Relaxed structures from a DFT study of a neutral B atom on Si's site in H-covered 4H-SiC(11-20)

They can include metastable forms and reference structures, such as a clean host or a free molecule. Learned potentials proposed many of the starting structures, and made any amorphous part.

A slab (BC64H32Si63, net moment 1 μB), relaxed in r2SCAN+rVV10 with the first 32 atoms held:
160
Lattice="10.6518 0 0 0 10.0684 0 0 0 25" pbc="T T F"
H 2.848 2.021 6
H 8.174 2.021 6
H 1.073 4.538 6
H 6.399 4.538 6
H 4.253 7.055 6
H 9.579 7.055 6
H 0.702 9.572 6
H 6.028 9.572 6
H 0.509 2.25 6.335
H 5.835 2.25 6.335
H 4.06 4.767 6.335
H 9.386 4.767 6.335
H 1.266 7.284 6.335
H 6.592 7.284 6.335
H 3.041 9.801 6.335
H 8.367 9.801 6.335
Si 0 0 7.217
Si 5.326 0 7.217
C 0 1.89 7.217
C 5.326 1.89 7.217
Si 3.551 2.517 7.217
Si 8.877 2.517 7.217
C 3.551 4.407 7.217
C 8.877 4.407 7.217
Si 1.775 5.034 7.217
Si 7.101 5.034 7.217
C 1.775 6.924 7.217
C 7.101 6.924 7.217
Si 3.551 7.551 7.217
Si 8.877 7.551 7.217
C 3.551 9.441 7.217
C 8.877 9.441 7.217
Si 2.653 0.005 8.739
Si 7.979 0.004 8.738
C 2.662 1.896 8.744
C 7.988 1.895 8.742
Si 0.892 2.521 8.74
Si 6.218 2.52 8.738
C 0.894 4.402 8.747
C 6.218 4.401 8.743
Si 4.448 5.038 8.744
Si 9.776 5.038 8.739
C 4.439 6.929 8.741
C 9.765 6.928 8.741
Si 0.883 7.555 8.738
Si 6.209 7.555 8.737
C 0.883 9.436 8.743
C 6.209 9.435 8.743
Si 5.319 0 10.274
Si 10.648 0.002 10.278
C 0.003 1.895 10.277
C 5.324 1.892 10.27
Si 3.551 2.517 10.284
Si 8.88 2.518 10.278
C 3.552 4.403 10.287
C 8.887 4.404 10.277
Si 1.778 5.035 10.286
Si 7.11 5.034 10.274
C 1.774 6.927 10.274
C 7.102 6.926 10.271
Si 3.546 7.554 10.274
Si 8.875 7.551 10.275
C 3.544 9.442 10.275
C 8.873 9.438 10.273
Si 2.663 0.002 11.82
C 2.668 1.906 11.831
C 7.984 1.891 11.808
Si 0.889 2.518 11.821
Si 6.21 2.511 11.807
C 0.905 4.405 11.834
C 6.215 4.399 11.802
Si 4.447 5.038 11.821
Si 9.77 5.034 11.821
C 4.438 6.926 11.8
C 9.764 6.927 11.811
Si 0.887 7.551 11.811
Si 6.212 7.551 11.806
C 0.885 9.439 11.812
C 6.209 9.436 11.807
Si 7.983 10.067 11.809
C 5.319 1.882 13.34
Si 8.862 2.512 13.349
Si 7.082 5.035 13.339
C 1.77 6.928 13.348
C 7.103 6.923 13.338
Si 3.55 7.522 13.346
Si 8.873 7.549 13.345
C 3.549 9.416 13.35
C 8.867 9.438 13.348
Si 5.318 10.059 13.344
Si 10.643 10.065 13.347
C 10.64 1.889 13.35
Si 3.567 2.545 13.372
C 8.86 4.399 13.352
C 3.625 4.452 13.449
Si 1.812 5.042 13.378
B 4.606 5.146 14.575
C 4.455 6.779 14.837
C 2.656 1.882 14.885
C 7.953 1.902 14.88
Si 0.879 2.507 14.886
Si 6.168 2.543 14.871
C 0.879 4.393 14.885
C 6.074 4.45 14.856
Si 9.751 5.029 14.882
C 9.756 6.922 14.881
Si 0.879 7.544 14.881
Si 6.2 7.521 14.877
C 0.877 9.43 14.881
C 6.196 9.414 14.876
Si 2.656 10.051 14.877
Si 7.965 10.067 14.88
C 5.307 1.874 16.415
C 10.627 1.879 16.417
Si 3.542 2.484 16.423
Si 8.855 2.517 16.41
C 8.831 4.398 16.401
Si 1.743 5.023 16.423
Si 7.046 5.041 16.383
C 1.769 6.902 16.413
C 7.093 6.922 16.418
Si 3.558 7.475 16.375
Si 8.858 7.55 16.412
C 3.551 9.382 16.397
C 8.86 9.432 16.417
Si 5.31 10.049 16.408
Si 10.63 10.059 16.412
C 3.44 4.319 16.62
Si 7.971 0.007 17.943
C 2.621 1.835 17.93
C 7.955 1.879 17.923
Si 0.87 2.496 17.943
Si 6.202 2.513 17.934
C 0.811 4.36 17.929
C 6.18 4.374 17.908
Si 9.717 5.036 17.936
C 4.453 6.906 17.915
C 9.767 6.907 17.918
Si 0.872 7.534 17.933
Si 6.2 7.551 17.938
C 0.898 9.394 17.908
C 6.227 9.412 17.918
Si 2.65 10.026 17.927
Si 4.449 5.043 17.997
H 3.136 2.203 18.826
H 8.46 2.252 18.821
H 1.322 4.718 18.834
H 6.73 4.718 18.794
H 3.924 7.307 18.788
H 9.268 7.284 18.818
H 0.4 9.745 18.821
H 5.711 9.762 18.821
H 0.182 2.022 19.182
H 5.51 2.049 19.174
H 9.022 4.583 19.175
H 1.561 7.068 19.174
H 6.89 7.08 19.177
H 3.336 9.563 19.168
H 8.661 9.612 19.182
H 3.82 4.619 19.289

A slab (BC64H32Si63, net moment 1 μB), relaxed in r2SCAN+rVV10 with the first 32 atoms held:
160
Lattice="10.6518 0 0 0 10.0684 0 0 0 25" pbc="T T F"
H 2.848 2.021 6
H 8.174 2.021 6
H 1.073 4.538 6
H 6.399 4.538 6
H 4.253 7.055 6
H 9.579 7.055 6
H 0.702 9.572 6
H 6.028 9.572 6
H 0.509 2.25 6.335
H 5.835 2.25 6.335
H 4.06 4.767 6.335
H 9.386 4.767 6.335
H 1.266 7.284 6.335
H 6.592 7.284 6.335
H 3.041 9.801 6.335
H 8.367 9.801 6.335
Si 0 0 7.217
Si 5.326 0 7.217
C 0 1.89 7.217
C 5.326 1.89 7.217
Si 3.551 2.517 7.217
Si 8.877 2.517 7.217
C 3.551 4.407 7.217
C 8.877 4.407 7.217
Si 1.775 5.034 7.217
Si 7.101 5.034 7.217
C 1.775 6.924 7.217
C 7.101 6.924 7.217
Si 3.551 7.551 7.217
Si 8.877 7.551 7.217
C 3.551 9.441 7.217
C 8.877 9.441 7.217
Si 2.655 0.004 8.739
Si 7.98 0.005 8.74
C 2.662 1.894 8.742
C 7.988 1.895 8.742
Si 0.893 2.521 8.739
Si 6.217 2.52 8.746
C 0.891 4.401 8.743
C 6.218 4.401 8.744
Si 4.448 5.038 8.737
Si 9.774 5.038 8.738
C 4.441 6.928 8.74
C 9.766 6.929 8.741
Si 0.884 7.556 8.739
Si 6.21 7.557 8.74
C 0.885 9.436 8.743
C 6.21 9.437 8.745
Si -0.001 0.001 10.279
Si 5.325 0.002 10.283
C 0.003 1.893 10.276
C 5.326 1.893 10.289
Si 3.553 2.518 10.279
Si 8.877 2.519 10.279
C 3.554 4.404 10.272
C 8.881 4.405 10.274
Si 1.78 5.035 10.275
Si 7.105 5.036 10.278
C 1.777 6.927 10.272
C 7.103 6.929 10.274
Si 3.552 7.553 10.276
Si 8.877 7.553 10.278
C 3.549 9.438 10.273
C 8.875 9.44 10.274
Si 2.671 0.001 11.816
Si 7.989 0.003 11.815
C 2.674 1.892 11.821
C 7.987 1.893 11.809
Si 0.885 2.516 11.818
Si 6.208 2.519 11.845
C 0.892 4.402 11.812
C 6.218 4.402 11.807
Si 4.444 5.034 11.807
Si 9.764 5.034 11.813
C 4.443 6.926 11.806
C 9.768 6.927 11.811
Si 0.893 7.551 11.812
Si 6.218 7.551 11.818
C 0.89 9.438 11.813
C 6.214 9.442 11.817
C 3.562 4.399 13.344
C 8.88 4.399 13.348
Si 1.784 5.034 13.346
C 1.787 6.926 13.345
C 7.104 6.906 13.348
Si 3.568 7.55 13.349
C 3.566 9.441 13.348
Si 5.349 0.036 13.371
C 5.393 1.934 13.445
C 10.636 1.889 13.354
Si 3.586 2.517 13.357
Si 8.832 2.518 13.364
Si 7.088 5.002 13.362
Si 8.876 7.546 13.352
C 8.874 9.437 13.35
Si 10.65 10.066 13.352
Si 2.672 0.001 14.882
Si 7.972 0.028 14.888
C 2.669 1.891 14.874
C 7.901 1.916 14.885
Si 0.886 2.516 14.878
B 6.162 2.553 14.851
C 6.225 4.276 14.875
C 0.9 4.401 14.88
Si 4.471 5.006 14.876
Si 9.768 5.032 14.883
C 4.455 6.908 14.878
C 9.774 6.924 14.881
Si 0.898 7.549 14.883
Si 6.224 7.541 14.88
C 0.894 9.434 14.88
C 6.222 9.416 14.874
C 5.399 1.922 16.282
Si 5.347 0.033 16.384
C 10.644 1.885 16.408
Si 3.603 2.521 16.377
Si 8.85 2.521 16.394
C 3.57 4.398 16.413
C 8.887 4.398 16.419
Si 1.798 5.034 16.412
Si 7.1 4.997 16.389
C 1.794 6.922 16.416
C 7.11 6.9 16.407
Si 3.567 7.552 16.41
Si 8.875 7.55 16.413
C 3.571 9.437 16.409
C 8.879 9.435 16.417
Si 10.649 10.067 16.415
Si 2.681 0.012 17.932
Si 7.99 0.015 17.943
C 2.682 1.883 17.891
C 7.977 1.884 17.919
Si 0.915 2.519 17.916
Si 6.22 2.514 17.858
C 0.877 4.381 17.91
C 6.199 4.374 17.909
Si 4.46 5.042 17.94
Si 9.779 5.042 17.939
C 4.468 6.915 17.92
C 9.794 6.917 17.919
Si 0.895 7.557 17.937
Si 6.219 7.557 17.924
C 0.93 9.421 17.912
C 6.245 9.424 17.898
H 3.172 2.26 18.796
H 8.466 2.273 18.82
H 1.39 4.722 18.82
H 6.723 4.701 18.816
H 3.963 7.288 18.819
H 9.289 7.285 18.82
H 0.423 9.767 18.823
H 5.731 9.763 18.807
H 5.492 2.009 19.063
H 0.257 2.039 19.168
H 3.766 4.581 19.178
H 9.101 4.579 19.184
H 1.582 7.088 19.177
H 6.911 7.1 19.167
H 3.36 9.618 19.177
H 8.675 9.617 19.185

A slab (BC64H32Si63, net moment 1 μB), relaxed in r2SCAN+rVV10 with the first 32 atoms held:
160
Lattice="10.6518 0 0 0 10.0684 0 0 0 25" pbc="T T F"
H 2.848 2.021 6
H 8.174 2.021 6
H 1.073 4.538 6
H 6.399 4.538 6
H 4.253 7.055 6
H 9.579 7.055 6
H 0.702 9.572 6
H 6.028 9.572 6
H 0.509 2.25 6.335
H 5.835 2.25 6.335
H 4.06 4.767 6.335
H 9.386 4.767 6.335
H 1.266 7.284 6.335
H 6.592 7.284 6.335
H 3.041 9.801 6.335
H 8.367 9.801 6.335
Si 0 0 7.217
Si 5.326 0 7.217
C 0 1.89 7.217
C 5.326 1.89 7.217
Si 3.551 2.517 7.217
Si 8.877 2.517 7.217
C 3.551 4.407 7.217
C 8.877 4.407 7.217
Si 1.775 5.034 7.217
Si 7.101 5.034 7.217
C 1.775 6.924 7.217
C 7.101 6.924 7.217
Si 3.551 7.551 7.217
Si 8.877 7.551 7.217
C 3.551 9.441 7.217
C 8.877 9.441 7.217
Si 2.654 0.003 8.74
Si 7.98 0.004 8.739
C 2.664 1.894 8.744
C 7.989 1.895 8.741
Si 0.894 2.521 8.739
Si 6.218 2.521 8.744
C 0.892 4.401 8.743
C 6.217 4.401 8.742
Si 4.447 5.038 8.738
Si 9.774 5.039 8.737
C 4.439 6.929 8.742
C 9.765 6.929 8.741
Si 0.883 7.555 8.738
Si 6.208 7.557 8.739
C 0.884 9.436 8.743
C 6.208 9.438 8.747
Si 10.65 0.001 10.278
C 0.007 1.893 10.276
C 5.324 1.891 10.287
Si 3.551 2.517 10.283
Si 8.883 2.52 10.273
C 3.553 4.404 10.272
C 8.881 4.406 10.271
Si 1.779 5.034 10.276
Si 7.106 5.038 10.273
C 1.774 6.927 10.274
C 7.1 6.931 10.275
Si 3.547 7.552 10.277
Si 8.874 7.554 10.276
C 3.545 9.438 10.277
C 8.874 9.44 10.273
Si 5.32 10.067 10.285
Si 2.665 -0.001 11.82
Si 7.985 0.001 11.809
C 2.68 1.892 11.831
C 7.989 1.894 11.8
Si 0.892 2.514 11.819
Si 6.22 2.522 11.82
C 0.889 4.402 11.811
C 6.215 4.405 11.802
Si 4.439 5.033 11.809
Si 9.767 5.036 11.808
C 4.437 6.926 11.811
C 9.763 6.93 11.812
Si 0.888 7.551 11.813
Si 6.209 7.552 11.816
C 0.886 9.438 11.814
C 6.209 9.444 11.824
C 10.633 1.887 13.35
Si 8.857 2.52 13.34
C 3.547 4.398 13.342
C 8.877 4.403 13.339
Si 1.777 5.031 13.347
Si 7.1 5.018 13.34
C 1.779 6.927 13.348
Si 8.869 7.55 13.349
Si 10.64 10.062 13.349
Si 5.342 0.031 13.378
C 5.401 1.945 13.449
Si 3.586 2.52 13.373
C 7.094 6.915 13.352
Si 3.559 7.546 13.353
C 3.561 9.445 13.356
C 8.859 9.442 13.352
B 6.381 2.643 14.572
Si 7.94 0.03 14.875
C 2.655 1.884 14.885
C 7.845 1.944 14.855
Si 0.876 2.509 14.878
C 6.219 4.26 14.853
C 0.884 4.396 14.877
Si 4.456 4.983 14.873
Si 9.762 5.029 14.878
C 4.442 6.891 14.886
C 9.76 6.921 14.878
Si 0.883 7.544 14.883
Si 6.203 7.535 14.887
C 0.879 9.43 14.881
C 6.196 9.422 14.898
Si 2.657 10.059 14.888
C 10.604 1.88 16.394
Si 3.524 2.516 16.419
Si 8.824 2.52 16.38
C 3.544 4.388 16.418
C 8.871 4.393 16.411
Si 1.772 5.024 16.413
Si 7.096 4.979 16.38
C 1.768 6.909 16.421
C 7.091 6.882 16.404
Si 3.539 7.525 16.418
Si 8.852 7.546 16.402
C 3.533 9.405 16.427
C 8.851 9.438 16.403
Si 5.307 10.027 16.442
Si 10.623 10.061 16.406
C 5.218 1.805 16.612
C 2.596 1.868 17.923
C 7.966 1.869 17.915
Si 0.842 2.511 17.922
C 0.843 4.374 17.911
C 6.186 4.374 17.907
Si 4.438 5.023 17.942
Si 9.751 5.041 17.935
C 4.449 6.893 17.929
C 9.762 6.915 17.914
Si 0.864 7.547 17.935
Si 6.209 7.51 17.938
C 0.887 9.409 17.911
C 6.242 9.371 17.932
Si 2.633 10.063 17.942
Si 7.975 10.065 17.94
Si 6.229 2.521 17.985
H 3.098 2.244 18.822
H 8.506 2.237 18.795
H 1.358 4.706 18.822
H 6.711 4.752 18.794
H 3.947 7.267 18.829
H 9.256 7.283 18.814
H 5.725 9.712 18.84
H 0.374 9.754 18.819
H 0.154 2.044 19.163
H 3.755 4.547 19.181
H 9.065 4.578 19.176
H 6.899 7.028 19.172
H 1.548 7.082 19.179
H 3.318 9.609 19.188
H 8.677 9.609 19.175
H 5.591 2.086 19.271

A slab (BC64H32Si63, net moment 1 μB), relaxed in r2SCAN+rVV10 with the first 32 atoms held:
160
Lattice="10.6518 0 0 0 10.0684 0 0 0 25" pbc="T T F"
H 2.848 2.021 6
H 8.174 2.021 6
H 1.073 4.538 6
H 6.399 4.538 6
H 4.253 7.055 6
H 9.579 7.055 6
H 0.702 9.572 6
H 6.028 9.572 6
H 0.509 2.25 6.335
H 5.835 2.25 6.335
H 4.06 4.767 6.335
H 9.386 4.767 6.335
H 1.266 7.284 6.335
H 6.592 7.284 6.335
H 3.041 9.801 6.335
H 8.367 9.801 6.335
Si 0 0 7.217
Si 5.326 0 7.217
C 0 1.89 7.217
C 5.326 1.89 7.217
Si 3.551 2.517 7.217
Si 8.877 2.517 7.217
C 3.551 4.407 7.217
C 8.877 4.407 7.217
Si 1.775 5.034 7.217
Si 7.101 5.034 7.217
C 1.775 6.924 7.217
C 7.101 6.924 7.217
Si 3.551 7.551 7.217
Si 8.877 7.551 7.217
C 3.551 9.441 7.217
C 8.877 9.441 7.217
Si 2.651 0.004 8.736
Si 7.98 0.005 8.738
C 2.659 1.893 8.738
C 7.99 1.896 8.744
Si 0.89 2.52 8.743
Si 6.219 2.52 8.738
C 6.223 4.401 8.746
Si 4.45 5.037 8.737
Si 9.772 5.038 8.744
C 4.44 6.927 8.74
C 9.764 6.928 8.741
Si 0.881 7.556 8.737
Si 6.209 7.555 8.737
C 0.881 9.438 8.744
C 6.21 9.435 8.742
C 0.89 4.401 8.754
Si 5.318 0 10.273
Si 10.65 0.002 10.284
C 0.006 1.905 10.289
C 5.322 1.891 10.269
Si 3.549 2.514 10.272
Si 8.881 2.52 10.282
C 3.553 4.4 10.266
C 8.895 4.407 10.291
Si 1.786 5.038 10.289
Si 7.108 5.035 10.284
C 1.775 6.925 10.264
C 7.101 6.928 10.272
Si 3.546 7.553 10.272
Si 8.874 7.553 10.275
C 3.544 9.438 10.27
C 8.873 9.441 10.273
Si 7.98 -0.001 11.808
C 2.658 1.884 11.803
C 7.978 1.892 11.809
Si 0.904 2.546 11.83
Si 6.2 2.513 11.81
C 6.196 4.4 11.813
Si 4.416 5.036 11.806
Si 9.801 5.042 11.834
C 4.439 6.924 11.802
C 9.76 6.929 11.809
Si 0.889 7.521 11.812
Si 6.209 7.55 11.807
C 0.887 9.416 11.812
C 6.204 9.438 11.809
Si 2.655 10.06 11.808
C 0.96 4.451 11.912
B 1.923 5.133 13.077
C 5.294 1.902 13.342
C 10.644 1.88 13.341
Si 3.51 2.544 13.334
Si 8.869 2.509 13.343
C 3.415 4.45 13.327
C 8.866 4.396 13.34
Si 7.088 5.029 13.34
C 1.79 6.781 13.309
C 7.095 6.923 13.343
Si 3.537 7.52 13.341
Si 8.869 7.548 13.34
C 3.535 9.415 13.341
C 8.868 9.433 13.343
Si 5.305 10.066 13.342
Si 10.648 10.052 13.338
Si 0.898 7.482 14.846
C 2.653 1.88 14.876
C 7.972 1.888 14.876
Si 0.883 2.492 14.869
Si 6.193 2.514 14.875
C 6.178 4.401 14.865
Si 4.387 5.04 14.854
Si 9.743 5.032 14.864
C 4.431 6.926 14.88
C 9.757 6.915 14.872
Si 6.203 7.546 14.876
C 0.888 9.392 14.861
C 6.201 9.435 14.876
Si 2.654 10.051 14.873
Si 7.976 10.064 14.876
C 0.815 4.347 14.983
C 5.311 1.882 16.416
C 10.636 1.865 16.414
Si 3.542 2.511 16.409
Si 8.869 2.509 16.407
C 3.542 4.391 16.413
C 8.856 4.391 16.415
Si 1.785 5.028 16.417
Si 7.081 5.028 16.401
C 1.777 6.907 16.41
C 7.096 6.916 16.412
Si 3.541 7.549 16.411
Si 8.866 7.545 16.406
C 3.542 9.429 16.418
C 8.867 9.425 16.412
Si 10.643 10.038 16.398
Si 5.311 10.063 16.412
Si 2.649 0.003 17.939
Si 7.979 0.003 17.938
C 2.634 1.875 17.919
C 7.962 1.876 17.919
Si 0.881 2.507 17.932
Si 6.209 2.514 17.935
C 0.848 4.37 17.922
C 6.178 4.376 17.911
Si 4.434 5.039 17.935
Si 9.755 5.038 17.935
C 4.45 6.911 17.919
C 9.775 6.909 17.914
Si 0.877 7.542 17.927
Si 6.203 7.549 17.935
C 0.907 9.403 17.908
C 6.233 9.411 17.914
H 3.139 2.248 18.818
H 8.471 2.247 18.816
H 1.359 4.715 18.831
H 6.696 4.728 18.813
H 3.943 7.28 18.819
H 9.27 7.282 18.813
H 0.385 9.751 18.809
H 5.721 9.758 18.821
H 0.19 2.038 19.171
H 5.522 2.048 19.177
H 3.744 4.574 19.174
H 9.068 4.576 19.176
H 1.567 7.07 19.165
H 6.893 7.079 19.173
H 3.335 9.608 19.181
H 8.667 9.608 19.178

A slab (BC64H32Si63, net moment 1 μB), relaxed in r2SCAN+rVV10 with the first 32 atoms held:
160
Lattice="10.6518 0 0 0 10.0684 0 0 0 25" pbc="T T F"
H 2.848 2.021 6
H 8.174 2.021 6
H 1.073 4.538 6
H 6.399 4.538 6
H 4.253 7.055 6
H 9.579 7.055 6
H 0.702 9.572 6
H 6.028 9.572 6
H 0.509 2.25 6.335
H 5.835 2.25 6.335
H 4.06 4.767 6.335
H 9.386 4.767 6.335
H 1.266 7.284 6.335
H 6.592 7.284 6.335
H 3.041 9.801 6.335
H 8.367 9.801 6.335
Si 0 0 7.217
Si 5.326 0 7.217
C 0 1.89 7.217
C 5.326 1.89 7.217
Si 3.551 2.517 7.217
Si 8.877 2.517 7.217
C 3.551 4.407 7.217
C 8.877 4.407 7.217
Si 1.775 5.034 7.217
Si 7.101 5.034 7.217
C 1.775 6.924 7.217
C 7.101 6.924 7.217
Si 3.551 7.551 7.217
Si 8.877 7.551 7.217
C 3.551 9.441 7.217
C 8.877 9.441 7.217
Si 2.656 0.006 8.743
Si 7.981 0.005 8.739
C 7.99 1.895 8.743
Si 0.894 2.52 8.74
Si 6.215 2.522 8.74
C 0.891 4.401 8.742
C 6.218 4.401 8.742
Si 4.447 5.038 8.74
Si 9.774 5.038 8.737
C 4.44 6.93 8.742
C 9.766 6.928 8.74
Si 0.885 7.556 8.738
Si 6.21 7.556 8.739
C 0.884 9.435 8.742
C 6.211 9.436 8.742
C 2.663 1.895 8.755
Si 0.004 0.002 10.279
Si 5.322 0.004 10.276
C 0.011 1.892 10.283
C 5.324 1.893 10.27
Si 3.546 2.52 10.312
Si 8.876 2.518 10.282
C 3.555 4.403 10.269
C 8.882 4.404 10.274
Si 1.783 5.034 10.272
Si 7.102 5.034 10.277
C 1.778 6.926 10.268
C 7.103 6.927 10.272
Si 3.551 7.553 10.282
Si 8.878 7.553 10.275
C 3.547 9.444 10.279
C 8.875 9.44 10.274
Si 2.682 0.037 11.832
Si 7.983 0 11.812
C 7.972 1.891 11.815
Si 0.921 2.517 11.822
Si 6.167 2.517 11.826
C 0.897 4.4 11.806
C 6.215 4.4 11.809
Si 4.423 5.001 11.827
Si 9.771 5.035 11.808
C 4.438 6.907 11.811
C 9.773 6.927 11.807
Si 6.21 7.547 11.812
Si 0.902 7.551 11.81
C 0.899 9.441 11.81
C 6.207 9.438 11.811
C 2.729 1.934 11.91
Si 0.008 0.001 13.342
Si 5.306 0.029 13.344
C 0.002 1.891 13.339
C 5.233 1.917 13.344
Si 8.87 2.517 13.34
B 3.492 2.552 13.33
C 3.557 4.277 13.341
C 8.884 4.402 13.343
Si 1.803 5.005 13.339
Si 7.1 5.031 13.342
C 1.788 6.908 13.341
C 7.108 6.923 13.342
Si 3.558 7.543 13.342
Si 8.884 7.55 13.343
C 3.555 9.418 13.34
C 8.88 9.435 13.343
C 2.734 1.931 14.762
Si 0.927 2.517 14.85
Si 2.685 0.036 14.851
Si 7.986 0 14.876
C 7.977 1.891 14.868
Si 6.174 2.517 14.856
C 0.901 4.4 14.875
C 6.22 4.4 14.876
Si 4.427 5 14.855
Si 9.775 5.035 14.876
C 4.44 6.906 14.869
C 9.775 6.928 14.877
Si 0.904 7.55 14.875
Si 6.212 7.547 14.874
C 0.902 9.441 14.871
C 6.211 9.437 14.872
Si 0.007 0.002 16.404
Si 5.326 0.004 16.409
C 0.015 1.889 16.392
C 5.327 1.889 16.414
Si 3.556 2.523 16.35
Si 8.886 2.523 16.396
C 3.558 4.401 16.413
C 8.885 4.403 16.412
Si 1.79 5.034 16.41
Si 7.109 5.035 16.407
C 1.785 6.923 16.415
C 7.11 6.925 16.412
Si 3.554 7.555 16.4
Si 8.88 7.557 16.41
C 3.557 9.44 16.4
C 8.884 9.438 16.412
Si 2.667 0.017 17.922
Si 7.993 0.016 17.937
C 2.65 1.885 17.872
C 7.983 1.888 17.91
Si 0.903 2.523 17.917
Si 6.225 2.525 17.928
C 0.868 4.385 17.91
C 6.195 4.387 17.911
Si 4.449 5.047 17.932
Si 9.776 5.047 17.938
C 4.462 6.922 17.912
C 9.789 6.92 17.919
Si 0.89 7.559 17.934
Si 6.214 7.559 17.933
C 0.922 9.42 17.908
C 6.247 9.422 17.912
H 3.181 2.27 18.752
H 8.489 2.262 18.808
H 1.382 4.726 18.818
H 6.707 4.734 18.818
H 3.953 7.292 18.81
H 9.281 7.29 18.818
H 0.412 9.772 18.815
H 5.736 9.769 18.82
H 0.219 2.045 19.157
H 5.547 2.053 19.173
H 3.765 4.587 19.176
H 9.087 4.583 19.177
H 1.578 7.09 19.175
H 6.902 7.089 19.173
H 3.355 9.635 19.167
H 8.681 9.622 19.177

A slab (BC64H32Si63, net moment 1 μB), relaxed in r2SCAN+rVV10 with the first 32 atoms held:
160
Lattice="10.6518 0 0 0 10.0684 0 0 0 25" pbc="T T F"
H 2.848 2.021 6
H 8.174 2.021 6
H 1.073 4.538 6
H 6.399 4.538 6
H 4.253 7.055 6
H 9.579 7.055 6
H 0.702 9.572 6
H 6.028 9.572 6
H 0.509 2.25 6.335
H 5.835 2.25 6.335
H 4.06 4.767 6.335
H 9.386 4.767 6.335
H 1.266 7.284 6.335
H 6.592 7.284 6.335
H 3.041 9.801 6.335
H 8.367 9.801 6.335
Si 0 0 7.217
Si 5.326 0 7.217
C 0 1.89 7.217
C 5.326 1.89 7.217
Si 3.551 2.517 7.217
Si 8.877 2.517 7.217
C 3.551 4.407 7.217
C 8.877 4.407 7.217
Si 1.775 5.034 7.217
Si 7.101 5.034 7.217
C 1.775 6.924 7.217
C 7.101 6.924 7.217
Si 3.551 7.551 7.217
Si 8.877 7.551 7.217
C 3.551 9.441 7.217
C 8.877 9.441 7.217
Si 2.653 0.002 8.743
Si 7.981 0.004 8.739
C 7.993 1.895 8.744
Si 0.891 2.52 8.742
Si 6.221 2.522 8.736
C 0.891 4.401 8.741
C 6.217 4.402 8.742
Si 4.448 5.04 8.736
Si 9.774 5.038 8.738
C 4.439 6.931 8.743
C 9.765 6.928 8.741
Si 0.882 7.555 8.738
Si 6.209 7.556 8.738
C 0.882 9.435 8.744
C 6.21 9.437 8.742
C 2.66 1.893 8.753
Si 0 0.001 10.281
Si 5.319 0.002 10.273
C 0.016 1.892 10.289
C 5.325 1.894 10.265
Si 3.558 2.523 10.288
Si 8.882 2.517 10.283
C 3.554 4.405 10.266
C 8.88 4.404 10.273
Si 1.779 5.034 10.273
Si 7.106 5.037 10.274
C 1.775 6.926 10.27
C 7.1 6.93 10.273
Si 3.545 7.554 10.28
Si 8.875 7.554 10.276
C 3.545 9.445 10.283
C 8.873 9.44 10.275
Si 2.678 0.032 11.836
C 7.969 1.889 11.813
Si 0.923 2.521 11.83
Si 6.191 2.52 11.806
C 0.887 4.4 11.803
C 6.214 4.402 11.803
Si 4.437 5.016 11.807
Si 9.768 5.033 11.809
C 4.433 6.914 11.813
C 9.768 6.929 11.809
Si 0.897 7.547 11.812
Si 6.207 7.55 11.811
C 0.898 9.445 11.814
C 6.198 9.442 11.813
Si 7.976 10.064 11.811
C 2.737 1.945 11.913
B 3.701 2.631 13.071
Si 5.284 0.029 13.337
C 5.186 1.942 13.326
C 10.64 1.886 13.34
Si 8.864 2.512 13.34
C 3.557 4.264 13.325
C 8.873 4.399 13.34
Si 1.796 4.986 13.333
Si 7.098 5.03 13.341
C 1.783 6.894 13.344
C 7.099 6.923 13.342
Si 3.545 7.535 13.346
Si 8.874 7.546 13.343
C 8.869 9.432 13.344
Si 10.646 10.061 13.344
C 3.54 9.42 13.352
C 7.954 1.887 14.863
Si 0.869 2.516 14.863
Si 6.165 2.518 14.852
C 0.884 4.393 14.873
C 6.212 4.397 14.874
Si 4.431 4.985 14.853
Si 9.761 5.028 14.875
C 4.427 6.893 14.87
C 9.758 6.917 14.878
Si 0.884 7.526 14.876
Si 6.197 7.544 14.871
C 0.875 9.413 14.876
C 6.192 9.442 14.867
Si 2.652 10.04 14.882
Si 7.97 10.063 14.874
C 2.59 1.834 14.983
C 5.313 1.88 16.412
C 10.63 1.875 16.41
Si 3.557 2.518 16.415
Si 8.856 2.514 16.398
C 3.546 4.39 16.412
C 8.869 4.394 16.411
Si 1.775 5.018 16.41
Si 7.098 5.029 16.406
C 1.771 6.906 16.418
C 7.093 6.92 16.41
Si 3.541 7.53 16.408
Si 8.862 7.547 16.409
C 3.545 9.412 16.42
C 8.863 9.429 16.413
Si 5.309 10.06 16.41
Si 10.635 10.053 16.407
Si 7.974 0.004 17.938
C 2.635 1.87 17.926
C 7.962 1.876 17.914
Si 0.881 2.508 17.93
Si 6.212 2.515 17.929
C 0.853 4.37 17.911
C 6.183 4.377 17.91
Si 4.439 5.036 17.935
Si 9.761 5.035 17.936
C 4.451 6.906 17.92
C 9.772 6.908 17.918
Si 0.873 7.543 17.935
Si 6.201 7.549 17.934
C 0.902 9.406 17.911
C 6.229 9.412 17.913
Si 2.649 10.063 17.939
H 3.144 2.242 18.824
H 8.474 2.251 18.808
H 1.368 4.714 18.818
H 6.696 4.723 18.817
H 3.939 7.277 18.815
H 9.266 7.277 18.818
H 0.389 9.753 18.818
H 5.714 9.758 18.819
H 0.191 2.036 19.168
H 5.521 2.046 19.169
H 3.749 4.567 19.172
H 9.074 4.57 19.177
H 1.56 7.077 19.177
H 6.893 7.08 19.172
H 3.33 9.601 19.183
H 8.662 9.611 19.179
